Relaxed surfaces of Ge3Cr2O12 (P21/c)

Miller indices refer to the conventional cell with roughly a = 14.5 Å, b = 4.4 Å, c = 5.3 Å, beta = 99.9°. A slab's termination, or an adsorbate's site, needn't be the most stable one. Unless it was free, the lattice is the bulk crystal's, which may come from another functional.

A (100) slab (4 Cr, 6 Ge and 24 O atoms), relaxed in r2SCAN+rVV10:
34
Lattice="4.3056 0 0 0 5.3125 0 0 0 26.6806" pbc="T T F"
O 1.253 0.28 7.141
O 0.9 2.937 7.141
O 3.292 1.524 7.906
O 3.167 4.18 7.906
Cr 0.044 2.655 8.415
Cr 2.109 5.311 8.415
O 1.165 1.588 9.344
O 0.988 4.244 9.344
O 3.146 0.339 10.136
O 3.313 2.996 10.136
Ge 2.179 1.768 10.938
Ge 4.279 4.424 10.938
O 1.167 0.317 11.73
O 0.985 2.974 11.73
O 3.089 1.582 12.556
O 3.37 4.238 12.556
Ge 2.153 0.16 13.34
Ge 0 2.816 13.34
O 0.936 1.394 14.125
O 1.217 4.05 14.125
O 3.138 0.002 14.95
O 3.32 2.658 14.95
Ge 0.027 1.208 15.743
Ge 2.126 3.865 15.743
O 0.993 2.636 16.545
O 1.16 5.293 16.545
O 3.318 1.388 17.336
O 3.141 4.044 17.336
Cr 2.196 0.321 18.266
Cr 4.262 2.977 18.266
O 1.139 1.452 18.775
O 1.014 4.108 18.775
O 3.053 0.039 19.54
O 3.405 2.695 19.54

A (100) slab (8 Cr, 12 Ge and 48 O atoms), relaxed in r2SCAN+rVV10 with the first 40 atoms held:
68
Lattice="4.3056 0 0 0 5.3125 0 0 0 40.9924" pbc="T T F"
O 3.089 1.582 12.556
O 3.37 4.238 12.556
Ge 2.153 0.16 13.34
Ge 0 2.816 13.34
O 0.936 1.394 14.125
O 1.217 4.05 14.125
O 3.138 0.002 14.95
O 3.32 2.658 14.95
Ge 0.026 1.208 15.742
Ge 2.127 3.864 15.742
O 0.993 2.636 16.544
O 1.16 5.292 16.544
O 3.32 1.387 17.337
O 3.139 4.043 17.337
Cr 2.195 0.32 18.264
Cr 4.263 2.977 18.264
O 1.142 1.455 18.771
O 1.011 4.111 18.771
O 3.05 0.035 19.541
O 3.409 2.691 19.541
O 0.897 0.444 21.452
O 1.256 3.1 21.452
O 3.163 1.681 22.222
O 3.295 4.337 22.222
Cr 0.043 0.159 22.729
Cr 2.11 2.815 22.729
O 0.986 1.748 23.656
O 1.167 4.405 23.656
O 3.313 0.499 24.448
O 3.146 3.156 24.448
Ge 4.279 1.928 25.25
Ge 2.179 4.584 25.25
O 0.985 0.478 26.042
O 1.167 3.134 26.042
O 3.37 1.742 26.868
O 3.089 4.398 26.868
Ge 0 0.32 27.652
Ge 2.153 2.976 27.652
O 1.217 1.554 28.436
O 0.936 4.21 28.436
O 1.253 0.28 7.141
O 0.9 2.937 7.141
O 3.292 1.524 7.906
O 3.167 4.18 7.906
Cr 0.044 2.655 8.415
Cr 2.109 5.311 8.415
O 1.165 1.588 9.344
O 0.988 4.244 9.344
O 3.146 0.339 10.136
O 3.313 2.996 10.136
Ge 2.179 1.768 10.938
Ge 4.279 4.424 10.938
O 1.167 0.317 11.73
O 0.985 2.974 11.73
O 3.32 0.162 29.262
O 3.138 2.818 29.262
Ge 2.126 1.368 30.054
Ge 0.027 4.024 30.054
O 0.993 0.14 30.857
O 1.16 2.796 30.857
O 3.141 1.548 31.648
O 3.318 4.204 31.648
Cr 4.262 0.48 32.578
Cr 2.196 3.137 32.578
O 1.014 1.612 33.087
O 1.139 4.268 33.087
O 3.405 0.199 33.852
O 3.053 2.855 33.852
